Relaxed point defects in Bi3AsS6 (P21/m)

Each is one defect in a periodic cell, named by the atoms that it adds and removes. Nearby atoms may have rearranged, and its site needn't be the most stable one. Unless it was free, the lattice is the bulk crystal's, which may come from another functional.

One Bi vacancy (As6Bi17S36, charge +1), loosely relaxed in r2SCAN+rVV10:
59
Lattice="0 11.6258 0 -3.7107 0 11.1889 11.8378 0 0.0653" pbc="T T T"
As 9.347 1.567 0.282
As 9.429 5.14 0.425
As 9.73 8.707 0.394
S 4.286 8.888 0.724
S 4.549 4.712 0.914
S 10.668 3.313 1.075
S 4.399 1.037 1.212
S 10.872 6.739 1.214
S 11 10.251 1.245
Bi 6.681 10.717 1.635
Bi 6.138 6.787 1.706
Bi 6.312 2.962 2.059
S 8.231 8.652 2.222
S 8.468 1.018 2.314
S 8.113 5.113 2.347
S 3.587 0.337 2.981
S 1.648 4.65 3.068
S 1.725 8.772 3.114
Bi -0.877 8.866 3.65
Bi -0.916 4.707 3.887
S 5.015 10.954 4.113
S 5.143 6.851 4.359
S 5.151 2.964 4.564
Bi 2.363 6.698 4.746
Bi 2.193 2.874 5.073
Bi 2.086 10.522 5.193
S -0.417 2.818 5.526
S -0.372 6.751 5.479
S -0.459 10.677 5.49
S 8.33 4.909 5.635
S 8.401 8.824 5.626
S 8.242 0.994 5.745
Bi 5.608 4.919 6.351
Bi 5.732 8.776 6.417
Bi 5.633 1.067 6.586
S 2.805 4.727 6.812
S 2.888 8.647 6.819
S 2.717 0.894 7.14
Bi 9.025 6.808 7.26
Bi 8.941 10.73 7.435
Bi 8.959 2.917 7.463
S 6.373 3.036 8.245
S 6.443 7.012 8.167
S 6.471 10.662 8.331
S 0.046 6.587 8.875
S -0.15 2.897 8.97
S -0.151 10.646 9.004
Bi 1.902 8.705 9.47
Bi 1.803 0.891 9.561
Bi 1.861 4.765 9.606
S -2.963 1.348 9.808
S -2.821 4.959 9.82
S -2.516 8.406 10.067
S 3.704 10.672 10.293
S 3.543 6.811 10.361
S 3.799 2.743 10.665
As -1.672 2.914 10.655
As -1.352 6.517 10.691
As -1.148 10.086 10.982

One Bi vacancy (As6Bi17S36, charge +3), relaxed in r2SCAN+rVV10:
59
Lattice="0 11.6258 0 -3.7107 0 11.1889 11.8378 0 0.0653" pbc="T T T"
As 9.441 1.507 0.285
As 9.746 8.66 0.347
As 9.525 5.1 0.368
S 4.267 8.859 0.719
S 4.59 4.629 0.862
S 10.717 3.282 1.11
S 11.006 10.247 1.14
S 10.912 6.714 1.205
S 4.362 1.036 1.465
Bi 6.113 6.753 1.586
Bi 6.745 10.665 1.637
Bi 6.516 2.989 1.859
S 8.26 8.589 2.168
S 8.524 0.966 2.306
S 8.142 5.114 2.272
S 1.654 4.69 3.111
S 1.74 8.969 3.113
S 4.097 0.916 3.486
Bi -0.872 9.029 3.598
Bi -0.941 4.809 3.825
S 5.107 6.867 4.325
S 5.045 10.889 4.255
S 4.995 2.598 4.396
Bi 2.386 6.819 4.698
Bi 2.007 3.003 5.212
Bi 2.051 10.648 5.248
S -0.408 6.857 5.438
S -0.523 10.855 5.439
S -0.541 2.948 5.559
S 8.331 4.877 5.565
S 8.361 8.793 5.602
S 8.154 0.96 5.804
Bi 5.638 4.915 6.293
Bi 5.707 8.724 6.419
S 2.849 4.906 6.798
S 2.859 8.727 6.819
Bi 5.649 0.931 6.923
Bi 9.177 6.772 7.102
S 2.648 1.014 7.303
Bi 9.02 10.686 7.38
Bi 8.942 2.886 7.485
S 6.284 6.764 8.019
S 6.311 3.093 8.276
S 6.502 10.502 8.425
S 0.034 6.552 8.842
S -0.202 2.85 8.967
S -0.175 10.62 9.019
Bi 1.844 4.735 9.528
Bi 1.889 8.683 9.465
Bi 1.692 0.877 9.656
S -3.026 1.332 9.776
S -2.838 4.901 9.804
S -2.534 8.333 10.009
S 3.53 6.759 10.318
S 3.671 10.642 10.309
S 3.874 2.709 10.627
As -1.736 2.894 10.661
As -1.362 6.463 10.659
As -1.212 10.011 10.985

One Bi vacancy (As6Bi17S36, charge -1), loosely relaxed in r2SCAN+rVV10:
59
Lattice="0 11.6258 0 -3.7107 0 11.1889 11.8378 0 0.0653" pbc="T T T"
As 9.298 1.53 0.336
As 9.61 8.738 0.444
As 9.363 5.07 0.47
S 4.346 8.907 0.662
S 4.438 4.746 0.884
S 10.664 3.266 1.067
S 3.745 1.089 1.204
S 10.69 6.738 1.323
S 10.92 10.252 1.266
Bi 6.052 6.792 1.714
Bi 6.436 10.716 1.725
Bi 6.169 2.92 1.99
S 8.343 1.051 2.338
S 8.082 8.741 2.268
S 7.973 4.954 2.376
S 2.244 0.992 2.63
S 1.786 8.761 3.027
S 1.664 4.748 3.086
Bi -0.806 8.965 3.734
Bi -0.874 4.766 3.973
S 5.295 10.73 4.321
S 5.214 6.746 4.38
S 5.197 2.926 4.478
Bi 2.42 10.651 4.819
Bi 2.386 6.782 4.857
Bi 2.283 2.934 4.968
S -0.251 10.85 5.367
S -0.294 6.811 5.521
S 8.488 8.774 5.597
S 8.407 1.038 5.73
S -0.305 2.938 5.652
S 8.443 4.793 5.778
Bi 5.762 8.767 6.264
Bi 5.653 4.866 6.433
Bi 5.79 0.948 6.498
S 2.975 8.78 6.752
S 2.9 4.823 6.865
S 2.88 0.934 7.066
Bi 9.099 10.667 7.297
Bi 8.927 6.751 7.49
Bi 9.008 2.875 7.596
S 6.405 6.879 8.205
S 6.591 10.616 8.218
S 6.452 2.929 8.302
S 0.039 6.632 8.885
S -0.024 10.618 8.898
S -0.103 2.742 9.098
Bi 2 8.708 9.435
Bi 2.018 0.865 9.458
Bi 1.821 4.782 9.597
S -2.88 5.133 9.763
S -2.776 0.92 10.026
S -2.546 8.555 9.988
S 3.772 10.618 10.342
S 3.555 6.744 10.419
S 3.832 2.765 10.584
As -1.447 6.582 10.66
As -1.155 10.254 10.83
As -1.433 2.447 10.916

One Bi vacancy (As6Bi17S36, charge -3), relaxed in r2SCAN+rVV10:
59
Lattice="0 11.6258 0 -3.7107 0 11.1889 11.8378 0 0.0653" pbc="T T T"
As 9.179 1.497 0.338
As 9.264 9.226 0.32
As 9.477 5.023 0.595
S 4.397 4.82 0.809
S 4.488 8.761 0.757
S 4.247 1.036 0.882
S 10.732 3.061 1.121
S 10.789 10.571 1.286
S 10.932 6.521 1.492
Bi 6.214 6.776 1.635
Bi 6.111 2.912 1.744
Bi 6.178 10.708 1.657
S 8.153 1.067 2.324
S 8.07 8.837 2.267
S 8.109 4.879 2.419
S 1.74 8.689 2.89
S 1.643 1.002 3.019
S 1.765 4.776 3.026
Bi -0.79 8.777 3.482
Bi -0.751 4.893 3.708
Bi -0.838 1.03 3.817
S 5.237 10.713 4.346
S 5.232 6.749 4.44
S 5.216 2.932 4.495
Bi 2.427 6.792 4.799
Bi 2.491 10.698 4.862
Bi 2.428 2.859 4.991
S -0.328 6.821 5.43
S -0.336 10.628 5.425
S -0.299 2.853 5.647
S 8.393 8.795 5.619
S 8.468 1.019 5.762
S 8.433 4.763 5.821
Bi 5.698 8.737 6.346
Bi 5.606 0.972 6.461
Bi 5.62 4.851 6.463
S 2.903 8.719 6.803
S 2.921 0.875 6.886
S 2.867 4.877 6.882
Bi 8.986 10.625 7.398
Bi 8.897 6.763 7.517
Bi 8.962 2.885 7.604
S 6.383 6.874 8.249
S 6.416 2.884 8.346
S 6.507 10.642 8.282
S 0.071 6.761 8.874
S 0.094 10.66 8.891
S 0.055 2.627 8.973
Bi 1.774 4.71 9.53
Bi 1.99 8.778 9.469
S -2.802 5.187 9.754
S -2.654 8.655 9.95
S -2.548 0.715 10.148
S 3.629 6.697 10.426
S 3.939 10.626 10.523
S 3.787 2.795 10.6
As -1.444 6.723 10.637
As -1.179 10.432 10.668
As -0.999 2.313 10.89

One Bi vacancy (As6Bi17S36, charge -5), relaxed in r2SCAN+rVV10:
59
Lattice="0 11.6258 0 -3.7107 0 11.1889 11.8378 0 0.0653" pbc="T T T"
As 9.307 1.444 0.43
As 9.242 9.144 0.412
As 9.352 5.197 0.458
S 4.512 4.744 0.816
S 4.502 8.665 0.828
S 4.497 0.917 0.858
S 10.845 2.859 1.327
S 10.871 10.491 1.266
S 10.892 6.599 1.354
Bi 6.129 2.779 1.716
Bi 6.117 10.722 1.742
Bi 6.261 6.787 1.779
S 8.203 0.964 2.362
S 8.196 4.856 2.351
S 8.181 8.737 2.389
S 1.764 8.657 2.92
S 1.759 1.003 2.97
S 1.752 4.853 2.983
Bi -0.765 8.788 3.516
Bi -0.776 1.022 3.594
Bi -0.814 4.915 3.571
S 5.153 6.973 4.412
S 5.141 2.924 4.461
S 5.301 10.733 4.527
Bi 2.393 6.822 4.848
Bi 2.457 10.724 4.925
Bi 2.394 2.889 4.951
S -0.396 2.875 5.446
S -0.36 6.792 5.44
S -0.305 10.656 5.389
S 8.291 4.991 5.532
S 8.325 1.114 5.717
S 8.474 8.84 5.885
Bi 5.644 4.939 6.369
Bi 5.608 1.05 6.48
Bi 5.724 8.817 6.495
S 2.81 0.938 6.862
S 2.868 4.863 6.894
S 2.899 8.753 6.879
Bi 8.926 3.004 7.365
Bi 8.985 6.78 7.375
Bi 9.005 10.852 7.837
S 6.404 3.104 8.231
S 6.487 6.786 8.277
S 6.446 10.744 8.419
S 0.116 2.759 8.838
S -0.096 10.347 8.884
S 0.162 6.594 8.976
Bi 1.945 4.611 9.552
Bi 1.922 8.763 9.596
S -2.862 1.445 9.683
S -2.581 4.787 10.025
S -2.693 8.092 9.978
As -1.759 10.13 10.407
S 3.912 2.743 10.627
As -1.288 2.793 10.558
S 3.855 6.66 10.57
S 3.886 10.572 10.635
As -1.265 6.47 10.807

One Bi vacancy (As6Bi17S36, charge -4, atomic moments summing to 0.6 μB), relaxed in r2SCAN+rVV10:
59
Lattice="0 11.6258 0 -3.7107 0 11.1889 11.8378 0 0.0653" pbc="T T T"
As 9.227 9.173 0.387
As 9.254 1.451 0.457
As 9.366 5.186 0.503
S 4.458 4.801 0.771
S 4.435 8.688 0.763
S 4.413 0.959 0.913
S 10.788 2.874 1.334
S 10.816 10.54 1.274
S 10.913 6.6 1.361
Bi 6.09 2.827 1.704
Bi 6.25 6.803 1.727
Bi 6.076 10.75 1.718
S 8.12 0.997 2.388
S 8.163 4.904 2.381
S 8.146 8.764 2.35
S 1.76 8.699 2.918
S 1.708 0.971 2.973
S 1.765 4.839 2.97
Bi -0.789 8.792 3.491
Bi -0.808 1.028 3.644
Bi -0.797 4.925 3.592
S 5.184 6.874 4.409
S 5.212 2.911 4.511
S 5.234 10.714 4.488
Bi 2.401 6.8 4.809
Bi 2.402 2.887 4.938
Bi 2.422 10.711 4.915
S -0.351 6.812 5.417
S -0.345 10.641 5.427
S -0.352 2.889 5.467
S 8.358 4.934 5.649
S 8.434 8.788 5.748
S 8.42 0.956 5.797
Bi 5.664 4.896 6.413
Bi 5.678 8.753 6.445
Bi 5.545 1.009 6.497
S 2.838 0.947 6.888
S 2.868 4.854 6.858
S 2.906 8.725 6.865
Bi 8.965 6.778 7.404
Bi 8.941 2.915 7.515
Bi 8.957 10.703 7.562
S 6.402 3.019 8.275
S 6.496 6.819 8.306
S 6.472 10.659 8.371
S 0.091 2.73 8.862
S 0.147 6.623 8.891
S 0.032 10.511 8.959
Bi 1.917 4.625 9.53
Bi 1.991 8.765 9.538
S -2.805 1.318 9.739
S -2.629 4.852 9.931
S -2.578 8.401 10.012
S 3.827 6.665 10.541
As -1.307 2.758 10.576
S 3.859 2.763 10.634
S 3.865 10.595 10.601
As -1.258 6.516 10.7
As -1.303 10.179 10.69

One As vacancy (As5Bi18S36, charge -3), loosely relaxed in r2SCAN+rVV10:
59
Lattice="0 11.6258 0 -3.7107 0 11.1889 11.8378 0 0.0653" pbc="T T T"
As 9.647 4.882 0.607
S 4.185 8.67 0.615
As 9.664 8.718 0.608
S 4.246 4.822 0.694
S 4.488 0.862 0.831
S 10.92 6.772 1.285
S 10.943 10.297 1.498
S 10.901 3.316 1.58
Bi 6.318 2.695 1.709
Bi 6.248 6.721 1.656
Bi 6.287 10.613 1.725
S 8.014 0.869 2.268
S 8.112 4.897 2.327
S 8.179 8.569 2.355
S 1.656 1.055 2.885
S 1.759 4.996 3.056
S 1.773 8.741 3.055
Bi -0.868 1.055 3.613
Bi -0.777 4.958 3.801
Bi -0.758 8.794 3.814
S 5.23 6.919 4.322
S 5.183 2.99 4.369
S 5.201 10.76 4.403
Bi 2.458 2.973 4.812
Bi 2.461 10.774 4.816
Bi 2.47 6.878 4.933
S -0.352 2.921 5.445
S -0.331 10.815 5.461
S 8.419 1.039 5.746
S 8.467 4.958 5.7
S -0.188 6.878 5.732
S 8.529 8.819 5.807
Bi 5.743 4.961 6.338
Bi 5.654 1.069 6.37
Bi 5.724 8.808 6.378
S 2.894 1.058 6.835
S 2.984 4.843 6.859
S 3.004 8.905 6.854
Bi 8.883 2.92 7.523
Bi 9.006 6.857 7.508
Bi 8.885 10.74 7.691
S 6.356 3.067 8.215
S 6.449 6.862 8.257
S 6.341 10.743 8.278
S -0.075 2.706 8.861
S -0.108 6.554 8.941
S -0.084 10.534 8.88
Bi 1.945 4.665 9.438
Bi 1.91 8.6 9.449
Bi 1.941 0.834 9.554
S -2.989 1.22 9.824
S -2.797 8.814 9.827
S -2.64 4.644 10.101
S 3.658 2.811 10.4
S 3.614 6.682 10.373
S 3.621 10.47 10.406
As -1.486 2.644 10.66
As -1.223 10.091 10.784
As -1.094 6.207 10.932

One S vacancy (As6Bi18S35, charge +2), loosely relaxed in r2SCAN+rVV10:
59
Lattice="0 11.6258 0 -3.7107 0 11.1889 11.8378 0 0.0653" pbc="T T T"
As 9.303 5.536 0.132
As 9.414 9.015 0.441
As 9.937 1.061 0.637
S 4.339 4.984 0.635
S 4.497 1.15 0.895
S 10.773 7.157 0.908
S 4.471 8.776 0.876
S 10.816 10.656 1.369
Bi 6.379 3.009 1.647
Bi 6.167 10.768 1.74
S -0.373 2.191 1.767
Bi 6.283 6.91 1.822
S 8.219 1.131 2.248
S 8.38 5.038 2.153
S 8.15 8.848 2.354
S 1.818 4.727 2.89
S 1.698 8.681 2.936
Bi -0.708 4.634 3.6
Bi -0.778 8.605 3.819
Bi 10.482 0.833 4.115
S 5.254 2.88 4.387
S 5.25 6.774 4.379
S 5.222 10.608 4.483
Bi 2.456 6.706 4.688
Bi 2.597 2.802 4.773
Bi 2.478 10.539 4.898
S -0.283 6.591 5.448
S -0.334 2.8 5.461
S -0.285 10.493 5.588
S 8.301 1.024 5.737
S 8.389 4.839 5.653
S 8.414 8.658 5.783
Bi 5.697 4.779 6.367
Bi 5.641 8.687 6.424
Bi 5.566 0.937 6.503
S 2.802 4.597 6.62
S 2.795 8.746 6.726
S 2.85 0.91 6.871
Bi 8.881 2.909 7.445
Bi 8.864 6.708 7.489
Bi 8.847 10.558 7.612
S 6.414 2.938 8.299
S 6.403 6.725 8.307
S 6.318 10.631 8.295
S -0.046 2.96 8.868
S -0.046 10.732 8.944
S -0.201 6.79 9.015
Bi 1.873 4.876 9.4
Bi 1.939 1.061 9.57
Bi 1.745 8.858 9.613
S -2.671 1.04 9.923
S -2.847 9.126 9.898
S -2.674 4.642 10.264
S 3.649 3.066 10.36
S 3.832 6.816 10.462
S 3.589 10.714 10.46
As -1.515 10.687 10.728
As -1.294 2.773 10.765
As -1.181 6.291 10.978

One S vacancy (As6Bi18S35, charge -2), loosely relaxed in r2SCAN+rVV10:
59
Lattice="0 11.6258 0 -3.7107 0 11.1889 11.8378 0 0.0653" pbc="T T T"
As 9.214 1.268 0.518
As 9.682 4.802 0.53
S 4.232 4.833 0.604
S 4.302 0.926 0.668
S 4.567 8.701 0.923
As 9.872 9.06 0.916
S 10.763 2.818 1.188
S 10.925 6.366 1.472
Bi 6.653 2.557 1.601
Bi 6.216 6.621 1.637
Bi 6.294 10.488 1.687
S 10.287 11.181 1.666
S 8.181 4.622 2.283
S 8.095 8.623 2.369
S 1.66 8.798 2.873
S 1.713 1.043 3.008
S 1.782 4.856 2.99
Bi -0.817 8.789 3.643
Bi -0.715 4.89 3.834
Bi -0.782 1.161 3.984
S 5.29 3.054 4.232
S 5.199 10.677 4.327
S 5.291 6.9 4.358
Bi 2.579 2.973 4.814
Bi 2.494 6.872 4.792
Bi 2.442 10.711 4.791
S 8.463 1.109 5.536
S -0.215 6.804 5.518
S -0.289 10.767 5.529
S -0.103 2.985 5.776
S 8.578 4.985 5.794
S 8.447 8.799 5.857
Bi 5.724 1.082 6.234
Bi 5.74 4.922 6.292
Bi 5.659 8.802 6.393
S 3.016 0.985 6.805
S 3.026 4.955 6.781
S 2.876 8.766 6.838
Bi 8.981 2.965 7.405
Bi 8.83 10.718 7.577
Bi 8.866 6.843 7.773
S 6.467 2.961 8.168
S 6.294 10.845 8.177
S 6.32 6.836 8.284
S -0.114 10.483 8.863
S -0.162 2.69 8.996
S -0.128 6.807 8.984
Bi 1.887 0.808 9.382
Bi 1.834 4.773 9.374
Bi 1.958 8.643 9.507
S -3.054 9.065 9.828
S -2.74 4.908 9.885
S 3.581 2.902 10.239
S -2.66 0.746 10.293
S 3.598 6.625 10.363
S 3.674 10.623 10.424
As -1.472 10.41 10.71
As -1.238 6.229 10.889
As -1.101 2.313 11.01

One S vacancy (As6Bi18S35, charge -4), loosely relaxed in r2SCAN+rVV10:
59
Lattice="0 11.6258 0 -3.7107 0 11.1889 11.8378 0 0.0653" pbc="T T T"
As 9.373 9.141 0.417
As 9.706 1.169 0.546
S 4.085 8.845 0.545
S 4.073 1.087 0.642
S 4.198 5.023 0.686
As 9.865 5.536 0.848
S 10.889 7.541 1.161
S 10.763 10.769 1.211
S 11.276 2.456 1.505
Bi 6.193 6.968 1.691
Bi 6.056 10.989 1.713
Bi 7.595 2.029 2.245
S 8.01 9.069 2.285
S 8.256 5.508 2.45
S 1.69 4.729 2.852
S 1.665 8.695 3.023
S 1.792 0.774 3.103
Bi -0.861 4.58 3.326
Bi -0.866 8.675 3.839
Bi -0.736 0.864 3.875
S 5.177 6.733 4.335
S 5.205 2.907 4.356
S 5.188 10.621 4.37
Bi 2.359 6.652 4.785
Bi 2.478 2.82 4.902
Bi 2.458 10.534 4.954
S -0.394 6.618 5.339
S 8.385 0.999 5.516
S -0.263 2.723 5.591
S -0.246 10.512 5.685
S 8.384 4.811 5.757
S 8.476 8.637 5.766
Bi 5.659 0.961 6.303
Bi 5.635 4.758 6.323
Bi 5.718 8.637 6.367
S 2.828 4.775 6.839
S 2.942 0.933 6.877
S 2.989 8.482 6.864
Bi 8.89 2.782 7.428
Bi 8.896 6.646 7.642
Bi 8.909 10.554 7.571
S 6.369 2.872 8.217
S 6.361 10.637 8.211
S 6.382 6.79 8.287
S -0.123 2.978 8.898
S 0.024 6.648 8.854
S -0.054 10.765 8.85
Bi 1.869 8.772 9.451
Bi 1.848 1.106 9.64
Bi 1.933 4.825 9.643
S -2.715 8.897 9.684
S -2.803 1.092 9.816
S -2.748 4.949 9.976
S 3.589 6.9 10.425
S 3.533 10.801 10.439
As -1.381 2.531 10.742
As -1.214 10.333 10.747
As -1.16 6.375 10.814
S 3.551 2.934 10.965

One S vacancy (As6Bi18S35, charge -1, atomic moments summing to 0.6 μB), loosely relaxed in r2SCAN+rVV10:
59
Lattice="0 11.6258 0 -3.7107 0 11.1889 11.8378 0 0.0653" pbc="T T T"
As 9.115 1.295 0.569
S 4.263 4.82 0.638
As 9.639 4.891 0.574
As 9.413 9.141 0.557
S 4.327 0.964 0.685
S 4.517 8.697 0.928
S 10.71 2.815 1.182
S 10.948 6.431 1.482
S 10.464 10.904 1.454
Bi 6.584 2.612 1.68
Bi 6.195 6.659 1.696
Bi 6.132 10.566 1.748
S 8.182 4.682 2.343
S 8.068 8.692 2.338
S 1.68 8.808 2.937
S 1.701 1.022 2.995
S 1.774 4.877 3.011
Bi -0.797 8.825 3.726
Bi -0.739 4.953 3.786
Bi -0.811 1.118 3.864
S 5.253 3.056 4.276
S 5.265 6.893 4.39
S 5.158 10.674 4.361
Bi 2.53 2.967 4.823
Bi 2.504 6.877 4.821
Bi 2.443 10.732 4.839
S 8.42 1.097 5.501
S -0.275 6.896 5.512
S -0.351 10.731 5.512
S -0.199 2.908 5.667
S 8.54 4.959 5.791
S 8.442 8.757 5.812
Bi 5.712 1.09 6.278
Bi 5.727 4.91 6.346
Bi 5.667 8.792 6.436
S 2.976 1.009 6.839
S 2.972 4.932 6.812
S 2.892 8.771 6.875
Bi 9.002 2.921 7.368
Bi 8.865 10.694 7.525
Bi 8.911 6.82 7.737
S 6.487 2.952 8.179
S 6.333 10.833 8.188
S 6.373 6.839 8.308
S 0.009 6.693 8.944
S -0.049 10.504 8.864
S -0.045 2.682 8.956
Bi 1.93 0.791 9.436
Bi 1.965 4.757 9.45
Bi 1.972 8.632 9.538
S -2.975 9.055 9.765
S -2.675 4.878 9.896
S -2.634 0.792 10.181
S 3.772 2.812 10.361
S 3.661 6.662 10.426
S 3.767 10.566 10.534
As -1.465 10.447 10.677
As -1.119 2.376 10.914
As -1.169 6.214 10.859

One interstitial Bi atom (As6Bi19S36, charge +1), loosely relaxed in r2SCAN+rVV10:
61
Lattice="0 11.6258 0 -3.7107 0 11.1889 11.8378 0 0.0653" pbc="T T T"
As 9.358 9.258 0.317
As 9.355 1.129 0.444
Bi 0.201 7.886 0.385
S 4.411 0.868 0.674
As 9.372 4.612 0.653
S 4.506 4.781 0.84
S 4.448 8.647 0.852
S 10.736 10.881 1.074
S 10.766 2.797 1.257
Bi 6.282 6.79 1.748
Bi 6.148 10.626 1.714
Bi 6.182 2.809 1.819
S 10.516 6.246 1.804
S 8.227 8.829 2.237
S 8.148 0.928 2.333
S 8.045 4.631 2.498
S 1.433 8.631 2.666
S 1.759 0.94 2.95
S 1.676 4.8 3.054
Bi -0.749 0.962 3.772
Bi -0.977 8.647 3.856
Bi -0.797 4.742 3.988
S 5.28 10.749 4.437
S 5.226 3.155 4.454
S 5.252 6.899 4.461
Bi 2.481 2.881 4.825
Bi 2.544 6.772 4.842
Bi 2.547 10.648 4.787
S 8.347 1.302 5.549
S -0.273 10.582 5.463
S -0.257 6.797 5.607
S -0.214 2.656 5.697
S 8.399 8.79 5.701
S 8.424 5.028 5.801
Bi 5.675 1.124 6.384
Bi 5.658 4.99 6.496
Bi 5.609 8.819 6.495
S 2.868 0.789 6.737
S 2.845 4.913 6.787
S 2.902 8.708 6.856
Bi 8.921 10.862 7.291
Bi 8.908 3.011 7.458
Bi 8.97 6.96 7.54
S 6.447 10.855 8.193
S 6.423 3.03 8.319
S 6.514 6.95 8.435
S 0.098 10.777 8.765
S 0.029 2.889 8.937
S -0.115 6.667 9.077
Bi 1.96 0.98 9.492
S -2.585 9.296 9.462
Bi 2.007 4.839 9.589
Bi 1.868 8.646 9.572
S -2.621 1.073 9.984
S -2.585 4.635 10.23
S 3.724 10.614 10.449
S 3.698 6.799 10.476
S 3.731 2.935 10.564
As -1.274 10.829 10.56
As -1.209 2.723 10.818
As -1.142 6.191 11.038

One interstitial Bi atom (As6Bi19S36, charge +3), relaxed in r2SCAN+rVV10:
61
Lattice="0 11.6258 0 -3.7107 0 11.1889 11.8378 0 0.0653" pbc="T T T"
As 9.165 0.437 0.366
As 9.16 5.213 0.433
S 4.423 0.945 0.52
As 9.297 8.644 0.579
S 4.255 4.743 0.704
S 4.334 8.648 0.82
Bi 1.054 3.176 1.244
S 10.623 10.468 1.248
S 10.619 6.869 1.271
Bi 6.274 2.778 1.692
S 10.437 3.027 1.737
Bi 5.989 6.687 1.876
Bi 6.117 10.478 1.872
S 8.058 0.805 2.355
S 7.996 4.856 2.375
S 7.96 8.62 2.476
S 1.619 1.105 2.964
S 1.516 5.07 2.977
S 1.652 8.777 3.027
Bi -0.968 1.079 3.854
Bi -1.065 5.012 3.896
Bi -0.824 8.825 3.951
S 5.199 3.077 4.3
S 5.257 10.676 4.411
S 5.189 6.946 4.493
Bi 2.477 10.702 4.825
Bi 2.51 3.033 4.869
Bi 2.441 6.98 4.976
S -0.346 3.045 5.484
S -0.237 10.77 5.598
S 8.505 1.113 5.679
S -0.299 6.91 5.67
S 8.464 4.967 5.802
S 8.414 8.746 5.83
Bi 5.797 1.113 6.312
Bi 5.722 4.939 6.437
Bi 5.697 8.824 6.532
S 3.023 1.091 6.716
S 2.843 8.872 6.835
S 2.964 4.928 6.878
Bi 8.987 2.984 7.459
Bi 8.927 10.683 7.565
Bi 8.902 6.89 7.683
S 6.48 2.971 8.254
S 6.397 10.88 8.252
S 6.363 6.841 8.359
S 0.366 2.608 8.5
S -0.021 6.616 8.949
S 0.013 10.485 8.89
Bi 2.236 0.806 9.331
Bi 2.079 4.678 9.448
Bi 1.667 8.568 9.576
S -2.898 8.979 9.804
S -2.431 0.868 9.986
S -2.624 4.874 10.045
S 3.763 2.795 10.389
As -0.678 2.321 10.453
S 3.758 6.62 10.615
S 3.902 10.599 10.597
As -1.428 10.388 10.7
As -1.099 6.247 10.943

One interstitial Bi atom (As6Bi19S36, charge +5), relaxed in r2SCAN+rVV10:
61
Lattice="0 11.6258 0 -3.7107 0 11.1889 11.8378 0 0.0653" pbc="T T T"
As 9.301 5.326 0.28
As 9.17 8.688 0.406
As 9.268 0.885 0.623
S 4.319 8.602 0.635
S 4.443 4.851 0.691
Bi 0.88 0.302 1.004
S 4.305 0.98 1.073
S 10.679 6.973 1.081
S 10.397 10.546 1.376
S 10.934 2.253 1.566
Bi 6.188 2.972 1.817
Bi 6.245 6.678 1.93
Bi 6.075 10.543 1.903
S 8.195 4.894 2.309
S 8.052 8.653 2.405
S 7.92 0.913 2.48
S 2.917 1.23 2.589
S 1.84 4.829 2.938
S 1.678 9.058 2.936
Bi -0.697 4.88 3.672
Bi -0.817 8.825 3.851
Bi 10.343 1.02 4.247
S 5.324 6.867 4.433
S 5.256 2.971 4.614
S 5.233 10.751 4.601
Bi 2.533 6.889 4.664
Bi 2.58 3.093 4.906
Bi 2.528 10.773 4.883
S -0.229 6.784 5.428
S -0.378 2.981 5.467
S -0.318 10.737 5.599
S 8.363 4.918 5.669
S 8.428 8.857 5.768
S 8.3 0.993 5.969
Bi 5.721 4.955 6.514
Bi 5.733 8.803 6.546
Bi 5.552 1.068 6.732
S 2.822 5.018 6.671
S 2.851 8.853 6.708
S 2.839 1.112 7.078
Bi 8.994 6.831 7.4
Bi 8.873 3.1 7.557
Bi 8.905 10.644 7.675
S 6.397 3.053 8.413
S 6.591 6.867 8.392
S 6.416 10.663 8.479
S 0.07 2.982 8.804
S 0.023 6.641 8.842
S 0.08 10.374 8.835
Bi 1.996 8.656 9.345
Bi 1.952 0.954 9.503
Bi 1.968 4.776 9.498
S -2.466 1.275 9.791
S -2.65 4.792 10.073
S -2.564 8.469 10.129
S 3.959 6.669 10.546
S 3.627 2.783 10.571
S 3.537 10.593 10.578
As -1.2 3.053 10.686
As -1.182 6.509 10.751
As -0.968 9.9 10.808

One interstitial Bi atom (As6Bi19S36, charge -1), relaxed in r2SCAN+rVV10:
61
Lattice="0 11.6258 0 -3.7107 0 11.1889 11.8378 0 0.0653" pbc="T T T"
As 9.479 1.188 0.416
As 9.602 4.869 0.491
S 4.336 4.97 0.665
S 4.279 8.751 0.691
S 4.456 0.936 0.754
As 10.169 9.021 0.75
S 10.748 2.929 1.235
S 10.843 11.173 1.286
S 10.966 6.37 1.379
Bi 6.405 6.803 1.472
Bi 6.26 10.66 1.504
Bi 6.135 2.869 1.628
S 8.055 1.065 2.249
S 8.092 4.867 2.245
S 8.301 8.79 2.192
S 1.69 8.703 2.84
S 1.658 1.037 2.944
S 1.703 4.755 2.944
Bi -0.849 8.674 3.489
Bi -0.842 1.037 3.831
Bi -0.826 4.81 3.771
S 5.057 6.506 4.018
S 5.122 10.961 4.132
S 5.322 2.915 4.464
Bi 2.367 6.756 4.715
Bi 2.346 10.668 4.727
Bi 2.466 2.894 4.826
Bi 6.307 8.71 4.899
S -0.292 10.679 5.406
S -0.269 6.692 5.457
S -0.196 2.899 5.615
S 8.439 4.948 5.65
S 8.501 0.932 5.811
S 8.822 8.776 6.057
Bi 5.715 4.882 6.308
Bi 5.671 0.993 6.388
S 2.6 8.712 6.7
S 2.954 0.904 6.795
S 2.966 4.888 6.774
Bi 8.895 2.88 7.513
Bi 9.086 6.669 7.551
Bi 9.044 10.735 7.826
Bi 5.232 8.712 7.855
S 6.307 2.989 8.156
S 6.651 6.58 8.526
S 6.544 10.904 8.547
S -0.104 2.843 8.825
S -0.089 6.703 8.925
S -0.092 10.608 8.978
Bi 1.923 4.789 9.336
Bi 1.893 0.938 9.442
Bi 1.834 8.677 9.354
S -2.932 1.32 9.82
S -2.601 4.734 10.125
S -2.706 8.79 10.071
S 3.673 6.75 10.188
S 3.635 10.622 10.232
S 3.578 2.926 10.402
As -1.411 2.745 10.674
As -1.117 6.34 10.917
As -1.183 10.154 10.955
